Relaxed surfaces of MnGaSn (I4/mmm)

Miller indices refer to the conventional cell with roughly a = 4.2 Å, c = 12.5 Å. A slab's termination, or an adsorbate's site, needn't be the most stable one. Unless it was free, the lattice is the bulk crystal's, which may come from another functional.

A (112) slab (16 Ga, 16 Mn and 16 Sn atoms), relaxed in r2SCAN:
48
Lattice="6.0199 0 0 0 13.8867 0 0 0 23.7029" pbc="T T F"
Ga 0 3.947 7.363
Sn 3.01 4.144 7.364
Ga 0 10.89 7.363
Sn 3.01 11.087 7.364
Mn 1.513 1.881 7.88
Mn 4.506 1.881 7.88
Mn 1.513 8.824 7.88
Mn 4.506 8.824 7.88
Sn 0 6.54 8.196
Sn 0 13.483 8.196
Ga 3.01 6.716 8.313
Ga 3.01 13.66 8.313
Ga 3.01 2.788 9.946
Ga 3.01 9.731 9.946
Sn 0 2.98 10.086
Sn 0 9.923 10.086
Mn 1.507 0.653 10.483
Mn 4.513 0.653 10.483
Mn 1.507 7.596 10.483
Mn 4.513 7.596 10.483
Sn 3.01 5.289 10.957
Sn 3.01 12.232 10.957
Ga 0 5.507 11.07
Ga 0 12.451 11.07
Ga 0 1.436 12.633
Ga 0 8.379 12.633
Sn 3.01 1.654 12.746
Sn 3.01 8.598 12.746
Mn 1.507 6.291 13.22
Mn 4.513 6.291 13.22
Mn 1.507 13.234 13.22
Mn 4.513 13.234 13.22
Sn 0 3.964 13.617
Sn 0 10.907 13.617
Ga 3.01 4.156 13.757
Ga 3.01 11.099 13.757
Ga 3.01 0.227 15.389
Ga 3.01 7.17 15.389
Sn 0 0.403 15.507
Sn 0 7.347 15.507
Mn 1.513 5.062 15.822
Mn 4.506 5.062 15.822
Mn 1.513 12.006 15.822
Mn 4.506 12.006 15.822
Sn 3.01 2.8 16.339
Ga 0 2.997 16.339
Sn 3.01 9.743 16.339
Ga 0 9.94 16.339
